Relaxed point defects in Ca2HfY2Si3O13 (P-1)

Each is one defect in a periodic cell, named by the atoms that it adds and removes. Nearby atoms may have rearranged, and its site needn't be the most stable one. Unless it was free, the lattice is the bulk crystal's, which may come from another functional.

Ca in place of one O atom (Ca13Hf6O77Si18Y12, charge +2), loosely relaxed in r2SCAN+rVV10:
126
Lattice="-4.6835 6.5733 -7.9441 -4.4098 6.9008 7.9448 9.2774 6.7374 0.0008" pbc="T T T"
Hf -2.404 8.192 -7.887
O -2.981 9.488 -6.162
O -2.643 7.113 -5.881
O 1.732 11.88 -5.807
Ca -0.109 6.636 -5.211
Ca 0.279 9.991 -5.189
O 3.882 10.496 -5.209
O 4.068 13.083 -5.207
Si -2.735 8.455 -4.915
Si 3.054 11.85 -4.856
O 1.863 8.198 -4.672
O 1.991 14.929 -4.571
O -1.349 8.557 -4.109
O -4.037 8.558 -3.921
O -3.276 4.782 -3.799
O -0.549 4.935 -3.779
O -3.192 11.567 -3.754
O -0.449 11.643 -3.761
Ca -6.02 9.852 -3.36
O 2.834 11.859 -3.242
Si 1.671 8.201 -3.062
Si -1.913 4.923 -2.957
Si 1.593 14.771 -2.989
Si -1.798 11.705 -2.936
Ca -4.514 6.605 -2.723
O 0.646 6.993 -2.686
O 0.828 9.548 -2.7
Ca 4.442 10.028 -2.706
O 0.982 16.276 -2.688
O 0.546 13.652 -2.637
O 2.984 8.163 -2.105
O 2.953 14.731 -2.054
O -2.086 6.271 -2.014
Ca -3.863 10.055 -2.027
Y 0.99 4.902 -1.883
Y 8.114 8.365 -1.889
O -1.951 12.97 -1.911
Y -0.967 8.268 -1.777
O -1.744 10.527 -1.758
Y 1.061 11.582 -1.826
Y -1.068 15.077 -1.786
O -1.785 3.839 -1.743
O 5.717 8.523 -1.496
O -3.457 15.266 -1.472
O 4.967 5.107 -0.821
O -6.198 10.362 -0.84
O 5.016 11.879 -0.829
O -4.151 11.996 -0.776
O 2.846 10.354 -0.676
O 2.727 3.629 -0.649
O 2.483 6.171 -0.394
O -6.731 12.894 -0.413
O 2.477 12.857 -0.36
O 0.321 1.637 -0.144
Si 3.538 4.946 -0.062
Hf -2.188 5.145 -0.068
O 0.443 8.39 -0.073
Si -5.611 11.728 -0.086
O 0.465 15.094 -0.099
Hf 7.004 5.125 0.002
Si -3.368 8.414 0.023
Si 3.602 11.686 -0.05
O -0.217 5.109 0.053
Hf 2.4 8.331 0.051
Si 5.852 8.503 0.095
O -0.166 11.752 0.116
Hf -2.107 11.914 0.072
Hf 2.433 15.002 0.07
Si -3.341 15.243 0.125
O -0.116 18.58 0.137
O -2.192 7.297 0.392
O 6.908 7.286 0.461
O -2.253 14.044 0.474
O -2.639 9.839 0.673
O 6.662 9.812 0.694
O -2.545 16.565 0.716
O -4.776 8.251 0.885
O 4.437 8.361 0.882
O -4.776 15.078 0.882
O 3.651 4.886 1.535
O -5.522 11.676 1.508
O 3.72 11.663 1.543
Y -0.845 1.799 1.747
O 1.993 16.389 1.691
Y 1.233 5.173 1.815
O 1.948 9.646 1.753
Y -0.807 8.626 1.862
Y -7.922 11.883 1.876
Y 1.308 11.866 1.872
Y -0.744 15.308 1.892
O -2.86 5.379 2.006
O 2.258 7.227 2.008
O 2.259 13.97 1.993
O -2.736 12.04 2.166
O -0.764 3.995 2.598
O -0.425 6.536 2.607
Ca 4.615 6.751 2.668
Ca -4.209 10.158 2.703
Ca 4.956 10.158 2.702
O -0.394 13.204 2.678
Ca 4.677 13.529 2.747
O -0.589 10.646 2.767
Si -1.533 5.426 2.927
Si 2.121 15.32 2.93
Si 2.086 8.56 2.966
Si -1.404 12.01 3.112
O -2.592 8.339 3.271
O 0.72 8.552 3.792
O 3.438 8.683 3.841
O 0.762 15.299 3.768
O 3.471 15.447 3.79
O 1.548 11.686 4.172
O 4.27 11.795 4.204
O -1.824 5.423 4.54
O -1.59 12.037 4.724
Si -2.835 8.386 4.877
Si 2.897 11.8 5.03
Ca 0.232 6.882 5.237
O -3.653 9.757 5.187
Ca -0.037 10.203 5.237
O -3.885 7.202 5.258
Ca 0.331 13.583 5.253
O -1.535 8.339 5.865
O 2.782 13.13 5.997
Y 5.673 11.896 6.111
O 3.071 10.72 6.249

Ca in place of one O atom (Ca13Hf6O77Si18Y12, charge +4), loosely relaxed in r2SCAN+rVV10:
126
Lattice="-4.6835 6.5733 -7.9441 -4.4098 6.9008 7.9448 9.2774 6.7374 0.0008" pbc="T T T"
O -2.877 9.277 -6.21
O 1.808 11.909 -5.859
O 4.33 12.886 -5.493
O 3.79 10.359 -5.26
Ca 0.34 10.061 -5.23
Ca -2.758 6.603 -4.879
Si 3.158 11.845 -4.945
O 1.817 8.244 -4.632
Si -2.815 9.284 -4.594
O 1.958 14.875 -4.576
O -4.074 8.38 -4.09
O -1.455 8.52 -4.133
O -2.9 10.87 -4.014
O -0.667 5.021 -3.826
O 5.985 11.432 -3.812
O -0.387 11.743 -3.745
O 2.945 11.956 -3.339
Si 1.614 8.277 -3.014
Si -1.765 11.573 -2.969
Si 1.663 15.03 -2.983
Si -1.966 4.838 -2.892
O 0.6 7.041 -2.705
O 0.773 9.619 -2.692
Ca 4.444 10.014 -2.739
O 0.79 16.373 -2.739
Ca -4.824 10.077 -2.408
Ca 4.604 13.458 -2.363
O 0.7 13.844 -2.421
O -2.264 12.908 -2.192
O 2.945 8.225 -2.094
Y 0.93 4.94 -1.95
O -2.152 6.223 -2.019
O 2.981 15.124 -2.001
Y 1.12 11.703 -1.874
Y -1.109 15.111 -1.853
Y -1.064 8.297 -1.752
Y 8.137 8.267 -1.818
O -1.749 3.775 -1.703
O -1.681 10.546 -1.72
O -3.473 8.524 -1.47
O 5.701 8.529 -1.523
O -3.579 15.201 -1.453
O 4.917 5.156 -0.884
O 5.065 11.724 -0.811
O 2.639 3.762 -0.677
O -6.525 13.223 -0.704
O 2.734 10.432 -0.645
O -4.247 11.798 -0.614
O -6.626 10.647 -0.455
O 2.744 12.992 -0.548
O 2.448 6.24 -0.411
O 0.37 1.613 -0.107
Si 3.517 5.035 -0.096
O -0.198 18.522 -0.15
Hf -2.213 5.072 0.009
O -0.24 5.16 0.006
O 0.393 8.362 -0.044
Si 3.629 11.682 -0.05
Hf -2.144 11.782 -0.021
Si -5.74 11.982 -0.006
O -0.177 11.961 0.025
Hf 2.362 8.374 0.065
Si -3.33 8.471 0.127
Si 5.838 8.501 0.071
Hf 2.442 15.055 0.104
Si -3.437 15.195 0.128
O 0.502 15.547 0.154
O 6.89 7.275 0.423
O -2.336 7.206 0.472
O -2.375 13.959 0.475
O -2.462 9.764 0.642
O 6.67 9.786 0.707
O -2.646 16.527 0.697
O -4.785 8.361 0.83
O 4.415 8.372 0.85
O -4.876 15.033 0.908
Y 1.078 17.863 1.429
O 3.652 4.907 1.497
O 3.723 11.69 1.535
Y 1.204 5.222 1.628
O -5.949 12.21 1.59
Y -0.881 1.785 1.849
O 1.986 9.62 1.787
Y 1.258 11.791 1.835
Y -0.805 8.497 1.918
O 2.145 13.898 1.869
Y -0.873 15.119 1.901
O 2.481 16.307 1.906
O 2.221 7.194 1.994
O -2.795 11.858 2.131
O -2.739 5.205 2.178
O -0.517 3.865 2.601
Ca 4.696 6.8 2.648
Ca -4.507 10.141 2.698
Ca 4.955 10.145 2.742
O -0.555 10.56 2.713
O -0.501 13.106 2.664
Ca 4.81 13.478 2.697
O -0.386 6.402 2.75
Ca -4.18 13.55 2.764
Si 2.088 8.502 2.977
Si 2.157 15.11 2.978
Si -1.384 5.155 3.072
O -2.72 8.444 3.139
Si -1.451 11.858 3.073
O 0.734 15.255 3.679
O 0.728 8.507 3.808
O 3.448 8.602 3.834
O 3.461 15.072 3.894
O 1.521 11.823 4.068
O 4.241 11.843 4.19
O -1.57 5.137 4.69
Si -2.891 8.515 4.746
O -1.653 11.939 4.678
Si 2.85 11.841 4.974
O -3.814 9.798 5.112
O -3.757 7.221 5.197
Ca 0.118 10.26 5.192
Ca 0.265 13.602 5.22
Ca 0.073 6.929 5.325
O -1.541 8.63 5.646
Y 5.794 11.907 5.938
O 2.724 13.119 5.994
O 2.773 10.658 6.103
Hf -2.095 8.695 7.749
Hf 2.517 12.015 7.853

Ca in place of one O atom (Ca13Hf6O77Si18Y12, charge -2, atomic moments summing to 1.2 μB), loosely relaxed in r2SCAN+rVV10:
126
Lattice="-4.6835 6.5733 -7.9441 -4.4098 6.9008 7.9448 9.2774 6.7374 0.0008" pbc="T T T"
Hf -2.399 8.22 -7.913
O -2.833 9.521 -6.213
O -2.572 7.091 -6.021
O 1.687 11.878 -5.814
O 3.868 10.478 -5.265
O 4.034 13.024 -5.315
Ca -0.129 6.658 -5.178
Ca 0.217 10.012 -5.193
Ca -0.11 13.349 -5.209
Si -2.713 8.401 -5.029
Si 3.028 11.821 -4.898
O 1.882 8.273 -4.687
O 1.879 14.961 -4.732
O -4.114 8.34 -4.259
O -1.371 8.502 -4.155
O -3.262 4.735 -3.866
O -0.543 4.914 -3.774
O -3.288 11.546 -3.735
O -0.577 11.621 -3.744
O 2.819 11.82 -3.292
Si 1.623 8.239 -3.083
Ca -5.037 10.003 -3.09
Si 1.655 14.941 -3.122
Si -1.926 4.87 -2.977
Si -1.92 11.635 -2.875
Ca 4.396 9.993 -2.757
O 0.639 13.734 -2.773
O 0.885 16.328 -2.753
Ca -4.534 6.616 -2.732
O 0.61 7.013 -2.739
O 0.771 9.579 -2.733
Ca -4.435 13.441 -2.666
O 3 14.886 -2.235
O -2.117 6.219 -2.061
O 2.94 8.184 -2.125
Y -1.155 1.625 -1.867
Y 0.936 4.949 -1.86
Y 1.027 11.635 -1.869
O -1.968 12.994 -1.945
Y 1.099 18.406 -1.896
O -1.775 3.8 -1.762
Y -1.101 8.258 -1.796
Y -0.987 15.07 -1.816
O -1.803 10.548 -1.648
O 5.699 8.492 -1.516
O -3.447 15.292 -1.481
O 4.945 11.413 -1.039
O 4.963 5.148 -0.842
O -6.133 10.371 -0.759
O 2.746 3.657 -0.675
O -4.121 12.04 -0.694
Ca -3.713 9.692 -0.578
O 2.684 10.36 -0.641
O 2.435 12.813 -0.465
O -6.708 12.908 -0.456
O 2.448 6.187 -0.41
O 0.54 15.065 -0.152
O 0.322 1.67 -0.112
Si 3.53 4.99 -0.085
Hf -2.353 5.147 -0.081
O 0.396 8.371 -0.119
Si 3.629 11.7 -0.088
Si -5.597 11.779 -0.053
Hf 7.015 5.144 -0.026
O -0.269 5.155 0.042
Si -4.039 7.214 0.033
Hf 2.332 8.389 0.037
Hf 2.618 14.944 0.011
Si 5.811 8.495 0.079
O -0.083 11.892 0.096
Hf -2.019 12.037 0.129
Si -3.311 15.305 0.11
O -0.098 18.558 0.068
O -2.272 7.592 0.224
O 6.889 7.282 0.428
O -2.179 14.157 0.461
O 6.609 9.801 0.685
O -2.552 16.64 0.693
O 4.393 8.329 0.851
O -2.323 10.25 0.938
O -4.737 15.101 0.868
O -4.716 8.528 1.11
O 3.662 4.943 1.507
O 3.643 11.525 1.525
O -5.531 11.701 1.541
O 1.965 16.369 1.677
Y -0.915 1.811 1.807
Y 1.184 5.195 1.767
Y -0.928 8.687 1.772
O 1.803 9.617 1.756
Y -7.93 11.852 1.836
Y 1.324 11.857 1.842
Y -0.654 15.315 1.833
O 2.215 7.219 2.016
O 2.324 13.941 1.998
O -2.839 5.309 2.103
O -2.735 12.257 2.295
O -0.483 6.513 2.584
O -0.69 3.938 2.65
Ca -4.109 10.182 2.707
Ca 4.99 10.17 2.715
O -0.35 13.235 2.692
Ca 4.679 13.519 2.708
O -0.586 10.695 2.866
Si 2.165 15.312 2.905
Si -1.497 5.332 2.991
Si 2.01 8.545 2.966
Si -1.387 12.078 3.172
O -2.591 8.339 3.299
O 0.799 15.286 3.744
O 0.669 8.525 3.822
O 3.38 8.716 3.807
O 3.481 15.458 3.818
O 1.567 11.708 4.161
O 4.281 11.831 4.202
O -1.709 5.338 4.614
O -1.559 12.108 4.788
Si -2.824 8.389 4.895
Si 2.911 11.811 5.023
O -3.627 9.763 5.224
Ca -0.031 10.22 5.216
Ca 0.332 13.603 5.239
O -3.848 7.194 5.305
O -1.511 8.354 5.866
O 2.78 13.139 5.988
O 3.041 10.717 6.226

Ca in place of one O atom (Ca13Hf6O77Si18Y12, charge -4), loosely relaxed in r2SCAN+rVV10:
126
Lattice="-4.6835 6.5733 -7.9441 -4.4098 6.9008 7.9448 9.2774 6.7374 0.0008" pbc="T T T"
Hf -2.396 8.215 -7.928
O -2.788 9.517 -6.235
O -2.574 7.079 -6.036
O 1.675 11.874 -5.804
O 4.022 13.014 -5.324
Ca -0.118 6.644 -5.189
Ca 0.201 10.007 -5.198
O 3.83 10.475 -5.234
Ca -0.104 13.355 -5.21
Si -2.704 8.395 -5.048
Si 3.009 11.83 -4.87
O 1.841 8.21 -4.721
O 1.863 14.929 -4.724
O -4.136 8.344 -4.342
O -1.36 8.482 -4.182
O -3.25 4.711 -3.869
O -0.53 4.9 -3.802
O -0.602 11.631 -3.763
O -3.294 11.517 -3.739
O 2.801 11.865 -3.267
Si 1.612 8.239 -3.109
Ca -5.038 9.962 -3.096
Si 1.638 14.919 -3.113
Si -1.907 4.86 -2.989
Si -1.934 11.633 -2.879
Ca -4.454 6.685 -2.754
O 0.79 9.608 -2.838
O 0.868 16.311 -2.754
O 0.62 7.014 -2.717
Ca 4.399 10.069 -2.663
O 0.621 13.716 -2.741
O 2.947 8.225 -2.171
O 2.987 14.868 -2.237
O -2.097 6.234 -2.122
O -2.018 13.002 -1.97
Y -1.143 1.652 -1.864
Y 0.938 4.933 -1.857
Y 1.096 18.384 -1.89
O -1.724 3.826 -1.755
Y -1.122 8.281 -1.766
Y 0.988 11.586 -1.824
Y -1.013 15.058 -1.812
O -1.775 10.579 -1.632
O 5.702 8.517 -1.49
O -3.46 15.294 -1.479
O 5.019 11.578 -0.992
O 4.979 5.15 -0.85
O -6.24 10.398 -0.763
O 2.772 3.662 -0.694
O 2.829 10.432 -0.68
O -4.17 12.029 -0.721
Ca -3.85 9.657 -0.571
O 2.496 6.227 -0.459
O -6.728 12.933 -0.461
O 2.186 12.766 -0.338
O 0.527 8.702 -0.231
O 0.328 1.651 -0.117
Si 3.535 5.009 -0.107
Hf -2.257 5.39 -0.074
Si -5.64 11.776 -0.066
O 0.423 15.08 -0.131
Hf 7.009 5.142 -0.018
Si -4.31 7.147 0.007
Hf 2.403 8.485 -0.007
Si 3.641 11.907 -0.04
Hf 2.539 14.873 0.044
O -0.139 4.978 0.075
Si 5.841 8.52 0.105
Hf -2.073 11.954 0.112
Si -3.322 15.282 0.112
O -0.108 18.546 0.073
O -1.509 7.249 0.217
O -0.152 11.861 0.15
O 6.885 7.267 0.433
O -2.224 14.115 0.47
O 6.654 9.796 0.715
O -2.567 16.624 0.697
O 4.427 8.356 0.887
O -2.342 10.121 0.895
O -4.754 15.09 0.858
O -4.862 8.52 1.108
O 3.667 4.962 1.487
O -5.561 11.696 1.53
O 3.622 11.542 1.561
Y -0.843 8.633 1.739
O 1.884 16.359 1.7
Y -0.925 1.824 1.79
Y 1.208 5.171 1.792
O 1.85 9.648 1.769
Y 1.306 11.865 1.839
Y -0.681 15.305 1.848
Y 1.324 18.578 1.843
O 2.201 7.238 1.979
O -2.818 5.335 2.125
O 2.263 13.938 2.079
O -2.742 12.181 2.282
O -0.696 3.929 2.667
O -0.429 6.489 2.69
Ca -4.112 10.153 2.664
Ca 5.008 10.181 2.684
O -0.373 13.241 2.73
Ca 4.666 13.513 2.688
O -0.576 10.685 2.858
Si 2.124 15.33 2.943
Si -1.486 5.323 3.023
Si 2.042 8.553 2.95
Si -1.391 12.053 3.166
O -2.583 8.324 3.271
O 0.713 8.539 3.825
O 3.412 8.697 3.792
O 0.768 15.321 3.799
O 3.46 15.49 3.829
O 1.557 11.72 4.179
O 4.279 11.828 4.208
O -1.717 5.318 4.642
O -1.565 12.083 4.784
Si -2.818 8.374 4.868
Si 2.909 11.824 5.029
Ca 0.25 6.855 5.244
O -3.615 9.75 5.208
Ca -0.027 10.219 5.207
Ca 0.31 13.618 5.241
O -3.848 7.19 5.292
O -1.503 8.348 5.839
O 2.79 13.152 5.994
O 3.032 10.722 6.227

Ca in place of one O atom (Ca13Hf6O77Si18Y12, charge +3, atomic moments summing to 0.6 μB), loosely relaxed in r2SCAN+rVV10:
126
Lattice="-4.6835 6.5733 -7.9441 -4.4098 6.9008 7.9448 9.2774 6.7374 0.0008" pbc="T T T"
O -2.887 9.498 -6.194
O 1.802 11.869 -5.838
O 4.272 12.928 -5.387
O 3.863 10.383 -5.286
Ca 0.021 13.369 -5.269
Ca 0.312 10.04 -5.241
Ca -2.603 6.696 -4.909
Si 3.145 11.817 -4.92
O 1.865 8.27 -4.623
Si -2.83 9.367 -4.592
O 1.955 14.904 -4.621
O -4.044 8.396 -4.118
O -1.453 8.625 -4.136
O -2.959 10.922 -3.941
O -3.272 4.762 -3.848
O -0.649 5.063 -3.827
O -0.413 11.71 -3.753
O 2.927 11.876 -3.312
Si 1.633 8.28 -3.011
Si 1.657 15.02 -3.029
Si -1.956 4.883 -2.907
Si -1.77 11.577 -2.941
O 0.8 16.368 -2.751
O 0.618 7.042 -2.711
O 0.777 9.609 -2.675
Ca 4.476 10.014 -2.736
Ca -4.868 10.053 -2.456
Ca 4.621 13.448 -2.458
O 0.689 13.806 -2.549
O 2.956 8.23 -2.077
O -2.223 12.916 -2.146
O -2.139 6.247 -2.005
O 2.967 15.079 -2.038
Y 0.957 4.924 -1.938
Y 8.113 8.3 -1.852
Y 1.101 11.693 -1.878
Y -1.092 15.092 -1.858
Y -1.056 8.307 -1.757
O -1.783 3.792 -1.739
O -1.65 10.543 -1.702
O -3.497 8.523 -1.48
O 5.703 8.51 -1.512
O -3.55 15.181 -1.426
O 4.925 5.13 -0.874
O 5.045 11.734 -0.848
O -4.221 11.73 -0.707
O -6.503 13.15 -0.692
O 2.653 3.733 -0.647
O 2.723 10.429 -0.636
O -6.625 10.596 -0.482
O 2.706 12.988 -0.55
O 2.452 6.225 -0.415
O 0.29 1.731 -0.146
Hf 2.242 1.724 -0.067
Si 3.519 5.01 -0.081
Si 3.616 11.693 -0.071
O -0.188 18.509 -0.112
Hf -2.237 5.076 -0.003
O -0.266 5.162 -0.003
O 0.385 8.344 -0.035
Hf -2.14 11.769 -0.01
Si -5.689 11.903 -0.035
O -0.174 11.933 0.044
O 0.426 15.3 -0.014
Hf 2.363 8.368 0.072
Si -3.363 8.474 0.118
Si 5.837 8.487 0.083
Hf 2.392 15.063 0.067
Si -3.421 15.192 0.156
O 6.875 7.254 0.447
O -2.393 7.196 0.484
O -2.417 13.921 0.548
O -2.457 9.745 0.633
O 6.656 9.789 0.691
O -2.578 16.508 0.693
O -4.816 8.412 0.84
O 4.409 8.368 0.854
O -4.835 15.082 0.972
O 3.683 4.95 1.51
O 3.73 11.705 1.515
Y 1.142 18.108 1.499
Y 1.193 5.228 1.616
O -5.745 12.071 1.577
Y -0.853 1.779 1.848
O 1.984 9.623 1.789
Y 1.272 11.793 1.84
O 2.277 16.315 1.85
Y -0.825 8.491 1.929
O 2.142 13.905 1.871
Y -0.83 15.145 1.886
O 2.213 7.201 1.993
O -2.76 11.801 2.144
O -2.761 5.206 2.169
O -0.549 3.865 2.635
O -0.408 6.402 2.735
Ca -4.48 6.762 2.683
Ca -4.504 10.16 2.695
Ca 4.953 10.151 2.73
O -0.525 10.545 2.728
O -0.499 13.104 2.655
Ca -4.07 13.531 2.708
Si 2.081 8.506 2.981
Si 2.117 15.13 2.963
Si -1.41 5.162 3.072
Si -1.419 11.842 3.085
O -2.715 8.422 3.161
O 0.719 15.224 3.72
O 0.728 8.493 3.823
O 3.448 8.614 3.824
O 3.45 15.156 3.84
O 1.516 11.81 4.085
O 4.236 11.851 4.181
O -1.599 5.164 4.688
O -1.629 11.936 4.688
Si -2.889 8.509 4.773
Si 2.852 11.836 4.979
O -3.807 9.814 5.084
O -3.795 7.233 5.219
Ca 0.096 10.227 5.238
Ca 0.255 13.582 5.245
Ca 0.064 6.92 5.354
O -1.55 8.58 5.68
Y 5.79 11.902 5.945
O 2.737 13.117 6.001
O 2.802 10.66 6.115
Hf 2.517 12.004 7.867

Ca in place of one O atom (Ca13Hf6O77Si18Y12, charge +1, atomic moments summing to 0.6 μB), loosely relaxed in r2SCAN+rVV10:
126
Lattice="-4.6835 6.5733 -7.9441 -4.4098 6.9008 7.9448 9.2774 6.7374 0.0008" pbc="T T T"
Hf -2.413 8.183 -7.885
O -2.973 9.481 -6.165
O -2.616 7.1 -5.891
O 1.742 11.871 -5.81
Ca -0.099 6.63 -5.214
Ca 0.287 9.995 -5.192
O 3.888 10.489 -5.201
O 4.069 13.078 -5.211
Si -2.721 8.438 -4.924
Si 3.061 11.846 -4.851
O 1.875 8.196 -4.68
O 1.938 14.909 -4.617
O -1.337 8.57 -4.119
O -4.035 8.515 -3.957
O -3.283 4.798 -3.788
O -0.559 4.933 -3.787
O -3.127 11.583 -3.804
O -0.4 11.689 -3.799
Ca -5.932 9.883 -3.186
O 2.834 11.858 -3.24
Si 1.675 8.201 -3.069
Si -1.917 4.933 -2.951
Si -1.75 11.761 -2.974
Si 1.566 14.795 -3.033
Ca -4.526 6.641 -2.654
O 0.654 6.99 -2.701
O 0.852 9.56 -2.71
Ca 4.442 10.032 -2.711
O 0.975 16.306 -2.734
O 0.516 13.683 -2.645
O 2.987 8.162 -2.107
Ca -3.676 9.967 -2.106
O 2.889 14.705 -2.087
O -2.073 6.27 -1.995
Y 0.971 4.908 -1.881
Y 8.113 8.372 -1.867
O -1.976 13.011 -1.945
Y -0.965 8.311 -1.765
O -1.59 10.617 -1.779
Y 1.057 11.599 -1.828
Y -1.063 15.089 -1.77
O -1.776 3.843 -1.743
O 5.716 8.527 -1.498
O -3.465 15.276 -1.474
O 4.963 5.099 -0.827
O -6.292 10.375 -0.806
O 5.022 11.816 -0.834
O -4.153 11.953 -0.801
O 2.719 3.627 -0.653
O 2.821 10.352 -0.669
O 2.485 6.171 -0.407
O -6.714 12.908 -0.426
O 2.52 12.866 -0.37
O 0.313 1.623 -0.117
Si 3.532 4.941 -0.07
Hf -2.19 5.157 -0.065
Si -5.612 11.719 -0.101
O 0.503 15.115 -0.105
Hf 7.003 5.129 0.01
Si -3.489 8.373 -0.012
O 0.434 8.377 -0.048
Si 3.606 11.668 -0.048
Hf -2.098 11.899 0.038
O -0.221 5.096 0.076
Hf 2.387 8.333 0.055
Si 5.851 8.512 0.094
O -0.147 11.805 0.13
Hf 2.491 15.021 0.056
Si -3.338 15.246 0.122
O -0.121 18.586 0.15
O -2.269 7.284 0.407
O 6.886 7.281 0.468
O -2.658 9.839 0.547
O -2.247 14.048 0.462
O 6.677 9.809 0.689
O -2.54 16.566 0.715
O 4.428 8.382 0.868
O -4.771 15.082 0.882
O -4.776 8.334 1.069
O 3.653 4.886 1.526
O -5.516 11.682 1.494
O 3.727 11.657 1.544
O 1.996 16.39 1.718
Y -0.86 1.81 1.794
Y 1.234 5.165 1.826
Y -0.859 8.598 1.843
O 1.955 9.65 1.756
Y -7.915 11.877 1.882
Y 1.313 11.866 1.872
Y -0.72 15.299 1.881
O -2.86 5.348 2.014
O 2.262 7.227 2.001
O 2.256 13.963 1.999
O -2.737 12.02 2.142
O -0.449 6.511 2.614
Ca 4.635 6.77 2.629
O -0.765 3.963 2.673
Ca -4.233 10.142 2.678
Ca 4.967 10.165 2.726
O -0.594 10.628 2.741
O -0.398 13.193 2.692
Ca 4.693 13.527 2.775
Si 2.121 15.308 2.94
Si -1.545 5.388 2.951
Si 2.075 8.557 2.962
Si -1.411 11.99 3.095
O -2.604 8.354 3.285
O 0.701 8.532 3.778
O 3.42 8.694 3.845
O 0.754 15.288 3.771
O 3.455 15.437 3.825
O 1.533 11.677 4.184
O 4.251 11.805 4.208
O -1.872 5.435 4.551
O -1.606 12.007 4.708
Si -2.844 8.392 4.891
Si 2.884 11.804 5.038
Ca 0.237 6.852 5.236
O -3.663 9.758 5.215
Ca -0.05 10.184 5.223
Ca 0.319 13.577 5.249
O -3.893 7.207 5.273
O -1.534 8.338 5.861
O 2.768 13.133 6.005
Y 5.658 11.893 6.12
O 3.076 10.728 6.255

Ca in place of one O atom (Ca13Hf6O77Si18Y12, charge -1, atomic moments summing to 0.7 μB), loosely relaxed in r2SCAN+rVV10:
126
Lattice="-4.6835 6.5733 -7.9441 -4.4098 6.9008 7.9448 9.2774 6.7374 0.0008" pbc="T T T"
Hf -2.425 8.243 -7.886
O -2.859 9.514 -6.158
O -2.597 7.097 -5.974
O 1.69 11.852 -5.803
O 3.885 10.466 -5.27
O 4.032 13.029 -5.264
Ca -0.111 6.668 -5.169
Ca 0.206 10.003 -5.179
Ca -0.093 13.341 -5.217
Si -2.704 8.396 -4.97
Si 3.033 11.8 -4.897
O 1.835 14.956 -4.766
O 1.86 8.264 -4.65
O -4.061 8.357 -4.116
O -1.36 8.495 -4.103
O -3.267 4.737 -3.854
O -0.55 4.935 -3.777
O -3.305 11.57 -3.755
O -0.581 11.618 -3.724
O 2.835 11.779 -3.288
Si 1.64 14.971 -3.153
Ca -5.072 10.055 -3.1
Si -1.929 4.877 -2.973
Si 1.603 8.255 -3.041
Si -1.942 11.619 -2.885
Ca 4.439 9.963 -2.793
O 0.664 13.744 -2.753
O 0.853 16.345 -2.784
O 0.603 7.027 -2.666
O 0.751 9.595 -2.692
Ca 4.664 13.319 -2.71
O 3.009 14.964 -2.307
O 2.939 8.212 -2.101
O -2.133 6.202 -2.022
Y 0.936 4.934 -1.862
Y 8.125 8.352 -1.877
Y 1.055 11.668 -1.892
O -1.949 12.947 -1.912
Y 1.058 18.408 -1.888
O -1.75 3.786 -1.779
Y -1.001 15.068 -1.818
Y -1.107 8.262 -1.692
O -1.968 10.466 -1.715
O 5.717 8.47 -1.521
O -3.445 15.28 -1.489
O 4.984 11.303 -1.008
O 4.951 5.131 -0.845
O -6.234 10.493 -0.755
O 2.718 3.666 -0.657
O -4.179 12.169 -0.7
Ca -3.935 9.874 -0.582
O 2.612 10.404 -0.624
O 2.704 12.93 -0.577
O 2.453 6.197 -0.41
O -6.788 12.995 -0.42
O 0.498 15.135 -0.158
O 0.3 1.692 -0.103
Si 3.522 4.99 -0.077
Hf -2.308 5.087 -0.071
Si -3.691 7.37 -0.126
O 0.417 8.433 -0.067
Si 3.645 11.63 -0.143
Si -5.652 11.899 -0.055
Hf 7.005 5.131 -0.026
Hf 2.348 8.378 0.049
Hf 2.567 15.018 -0.014
O -0.249 5.066 0.059
Si 5.828 8.482 0.075
O -0.069 11.897 0.067
Hf -2.02 12.009 0.12
Si -3.327 15.285 0.106
O -0.114 18.561 0.092
O -2.017 7.313 0.349
O 6.876 7.254 0.449
O -2.203 14.129 0.472
O 6.659 9.772 0.677
O -2.557 16.616 0.692
O 4.402 8.359 0.844
O -2.357 10.172 0.864
O -4.754 15.1 0.868
O -4.638 8.382 0.988
O 3.653 4.94 1.516
O 3.714 11.634 1.463
O -5.526 11.729 1.528
O 2.03 16.379 1.679
Y -0.911 1.797 1.825
Y 1.185 5.183 1.784
Y -0.908 8.662 1.823
O 1.934 9.653 1.785
Y -7.933 11.857 1.848
Y -0.693 15.304 1.833
Y 1.329 11.849 1.859
O 2.318 13.932 1.94
O 2.206 7.227 1.999
O -2.851 5.283 2.082
O -2.741 12.205 2.27
O -0.476 6.494 2.622
O -0.717 3.921 2.674
Ca -4.127 10.172 2.713
Ca 4.944 10.162 2.697
O -0.364 13.225 2.671
Ca 4.709 13.514 2.673
O -0.58 10.692 2.83
Si 2.176 15.282 2.879
Si -1.52 5.327 2.991
Si 2.035 8.543 2.968
Si -1.392 12.063 3.155
O -2.605 8.323 3.293
O 0.813 15.259 3.72
O 0.672 8.551 3.791
O 3.391 8.66 3.831
O 3.506 15.409 3.778
O 1.546 11.715 4.162
O 4.25 11.845 4.168
O -1.749 5.342 4.61
O -1.57 12.092 4.77
Si -2.829 8.385 4.893
Si 2.898 11.819 5.017
Ca 0.231 6.893 5.238
O -3.636 9.764 5.196
Ca -0.035 10.223 5.228
Ca 0.316 13.597 5.244
O -3.852 7.193 5.307
O -1.515 8.37 5.862
O 2.776 13.134 5.994
O 3.045 10.719 6.214
